Relaxed point defects in Na2PSe3 (C2/m)

Each is one defect in a periodic cell, named by the atoms that it adds and removes. Nearby atoms may have rearranged, and its site needn't be the most stable one. Unless it was free, the lattice is the bulk crystal's, which may come from another functional.

One P vacancy (Na16P7Se24, charge +3), loosely relaxed in r2SCAN+rVV10:
47
Lattice="6.0857 5.9563 -6.4766 -6.0857 5.9563 6.4766 9.7698 5.9563 6.3438" pbc="T T T"
Na 4.972 7.861 -3.123
Se 8.557 7.22 -2.945
Se 6.605 10.102 -1.805
Se 2.5 7.689 -1.697
Se 2.506 4.02 -1.462
Se 6.103 5.801 -1.411
P 2.733 5.931 -0.402
Na 3.948 9.907 -0.336
Na 11.951 10.064 -0.286
Na 7.618 7.982 -0.077
P 9.047 11.897 0.157
P 4.874 5.952 0.386
Se 9.22 10.006 1.22
Se 5.581 11.834 1.168
Se 13.883 11.875 1.242
Se 1.408 6.027 1.34
Se 5.091 7.875 1.397
Se 5.297 4.255 1.695
Se 2.049 11.245 2.075
Na 10.796 8.193 2.859
Na 7.023 13.71 2.884
Na 6.817 9.838 2.996
Na 2.851 4.302 3.094
Na 2.823 7.89 3.109
Na -1.23 9.762 3.27
Se 4.592 13.526 4.432
Se 8.601 7.742 4.687
Se 8.535 16.068 4.662
Se 0.514 7.803 4.787
Se 4.423 9.929 4.813
Se 8.066 11.776 4.84
Se 4.256 6.046 4.878
P 8.894 5.938 5.845
P 0.794 5.945 5.89
P 4.696 11.717 5.958
Na 9.68 13.867 6.112
Se -4.558 6.024 6.39
Na 5.96 7.954 6.398
Na 9.693 9.84 6.354
Na -1.886 8.151 6.5
Na 1.762 9.816 6.47
P 6.863 11.874 6.647
Se 3.387 12.008 7.648
Se 6.999 13.818 7.622
Se 3.273 7.691 7.887
Se 7.148 10.185 7.998
Na 4.647 9.905 9.341

One P vacancy (Na16P7Se24, charge +2, atomic moments summing to 0.6 μB), loosely relaxed in r2SCAN+rVV10:
47
Lattice="6.0857 5.9563 -6.4766 -6.0857 5.9563 6.4766 9.7698 5.9563 6.3438" pbc="T T T"
Na 5.171 7.798 -3.221
Se 6.574 10.227 -1.861
Se 2.579 7.613 -1.829
Se 2.644 3.973 -1.474
Se 6.258 5.846 -1.374
P 2.818 5.915 -0.455
Na 3.975 9.851 -0.446
Na 7.76 8.051 -0.182
Na 11.913 9.992 -0.19
P 8.983 11.922 0.28
P 4.94 5.988 0.383
Se 13.894 11.88 1.123
Se 5.507 11.785 1.18
Se 1.476 6.013 1.275
Se 5.104 7.935 1.343
Se 9.152 10.034 1.352
Se 1.777 10.994 1.667
Se 5.33 4.347 1.761
Na 10.87 8.271 2.9
Na 6.82 13.64 3.011
Na 2.873 4.194 3.144
Na 2.823 7.901 3.146
Na 6.729 9.814 3.077
Se 2.546 12.801 3.089
Na -1.071 9.822 3.229
Se 8.293 16.033 4.518
Se 8.485 7.76 4.558
Se 4.508 13.692 4.716
Se 4.413 10.024 4.946
Se 8.061 11.763 4.872
Se 4.19 6.043 4.99
Se 0.535 7.924 4.951
P 8.791 5.906 5.651
P 0.764 5.991 5.935
Se -4.734 5.934 5.994
P 4.722 11.859 6.036
Na 9.676 13.891 6.011
Na 9.715 9.829 6.257
Na 5.889 7.965 6.468
Na 1.868 9.895 6.642
Na -1.911 8.149 6.668
P 6.895 11.883 6.715
Se 3.475 12.08 7.804
Se 7.169 13.777 7.77
Se 7.171 10.142 8.017
Se 3.181 7.675 8.071
Na 4.679 9.999 9.47

P in place of one Se atom (Na16P9Se23, charge -1), loosely relaxed in r2SCAN+rVV10:
48
Lattice="6.0857 5.9563 -6.4766 -6.0857 5.9563 6.4766 9.7698 5.9563 6.3438" pbc="T T T"
Na 5.045 7.848 -3.333
Se 2.664 7.753 -1.662
Se 2.67 4.132 -1.591
Se 6.572 10.109 -1.636
Se 6.319 5.995 -1.419
P 2.893 5.964 -0.434
Na 7.933 8.042 -0.081
Na 11.908 9.856 -0.144
Na 3.902 9.857 -0.026
Na 0.082 3.772 0.107
P 8.994 11.914 0.296
P 5.041 5.967 0.362
P 1.124 12.027 0.545
Se 13.471 11.876 1.249
Se 1.611 5.993 1.336
Se 5.594 11.896 1.37
Se 1.286 10.018 1.532
Se 9.274 10.112 1.5
Se 5.296 4.161 1.56
Se 5.272 7.784 1.552
P 1.369 1.755 1.695
Na 2.8 3.933 3.077
Na 10.854 7.861 3.177
Na 2.829 7.966 3.155
Na 6.887 9.921 3.16
Na -1.027 10.012 3.211
Na 6.913 13.822 3.192
Se 8.423 16.076 4.733
Se 8.445 7.789 4.795
Se 4.48 10.087 4.801
Se 4.495 13.712 4.8
Se 0.477 7.765 4.859
Se 4.135 5.943 4.958
Se 8.172 11.837 5.001
Se -3.752 5.966 5.136
P 0.744 5.952 6.039
P 8.746 5.957 5.986
P 4.74 11.901 5.987
Na 9.747 13.984 6.279
Na 5.824 7.986 6.351
Na 1.823 9.86 6.404
Na -2.237 7.989 6.566
P 6.888 11.879 6.774
Se 3.462 11.911 7.769
Se 7.135 13.707 7.931
Se 3.182 7.774 7.956
Se 7.104 10.078 7.98
Na 4.762 10.032 9.67

Se in place of one P atom (Na16P7Se25, charge -1), relaxed in r2SCAN+rVV10:
48
Lattice="6.0857 5.9563 -6.4766 -6.0857 5.9563 6.4766 9.7698 5.9563 6.3438" pbc="T T T"
Na 5.135 7.961 -3.305
Se 2.702 4.177 -1.718
Se 2.705 7.757 -1.688
Se 6.62 10.127 -1.636
Se 6.365 5.973 -1.476
P 2.931 5.958 -0.476
Na 7.925 8.044 -0.079
Na 3.889 9.806 0.029
Na 11.877 9.858 -0.041
P 5.089 5.958 0.304
P 8.974 11.914 0.357
Se 1.197 11.917 0.616
Se 1.672 5.943 1.311
Se 13.5 11.931 1.276
Se 5.544 11.928 1.364
Se 5.34 4.15 1.497
Se 5.345 7.747 1.523
Se 1.368 2.365 1.582
Se 1.397 9.566 1.637
Se 9.236 10.107 1.558
Na 6.816 9.985 3.141
Na 6.811 13.901 3.142
Na 2.945 4.054 3.194
Na 2.942 7.819 3.202
Na 10.824 7.835 3.205
Na -0.945 9.944 3.169
Se 8.345 7.759 4.701
Se 0.528 7.73 4.817
Se 4.444 10.119 4.804
Se 4.449 13.742 4.832
Se 8.373 16.048 4.752
Se -3.637 5.944 5.04
Se 8.062 11.944 4.957
Se 4.196 5.95 5.067
P 8.637 5.965 5.927
P 4.687 11.921 6.008
P 0.732 5.959 6.056
Na 9.715 9.924 6.202
Na 9.746 13.907 6.265
Na 5.775 8.027 6.4
Na 1.831 9.828 6.353
Na -2.21 8.067 6.469
P 6.829 11.92 6.777
Se 3.415 11.9 7.788
Se 7.096 10.104 7.942
Se 3.145 7.782 8.009
Se 7.092 13.714 7.977
Na 4.746 9.994 9.667

Se in place of one P atom (Na16P7Se25, charge -5), relaxed in r2SCAN+rVV10:
48
Lattice="6.0857 5.9563 -6.4766 -6.0857 5.9563 6.4766 9.7698 5.9563 6.3438" pbc="T T T"
Na 4.959 7.79 -3.195
Se 2.383 4.016 -1.883
Se 2.364 7.907 -1.905
Se 6.734 10.139 -1.836
Se 6.274 5.956 -1.283
P 2.842 5.969 -0.743
Na 7.913 8.06 -0.19
Na 11.953 9.869 -0.084
Na 0.021 3.717 0.006
Na 0.026 8.198 0.005
Na 3.893 9.712 0.008
P 9.019 11.911 0.243
P 5.016 5.944 0.603
Se 1.546 5.957 1.098
Se 1.872 11.916 1.063
Se 13.53 11.912 1.191
Se 5.664 11.906 1.316
Se 9.294 10.107 1.446
Se 5.599 7.952 1.634
Se 5.613 3.948 1.654
Se 1.365 2.297 2.082
Se 1.373 9.623 2.076
Na 3.082 4.227 2.981
Na 3.076 7.688 2.982
Na 6.946 9.979 3.167
Na 6.941 13.836 3.175
Na -1.115 10.083 3.277
Na 10.77 7.704 3.371
Se 0.648 7.726 4.645
Se 8.223 7.832 4.669
Se 8.227 15.995 4.669
Se 4.514 10.117 4.811
Se 4.513 13.708 4.808
Se 4.288 5.959 4.978
Se -3.453 5.964 5.131
Se 8.144 11.914 5.063
P 0.774 5.953 5.95
P 8.844 5.958 5.86
P 4.734 11.913 6.017
Na 1.824 9.807 6.289
Na 5.864 8.004 6.402
Na -2.188 8.157 6.504
P 6.854 11.915 6.835
Se 3.416 11.913 7.77
Se 3.206 7.757 7.925
Se 7.025 10.116 8.046
Se 7.025 13.717 8.043
Na 4.687 10.182 9.843
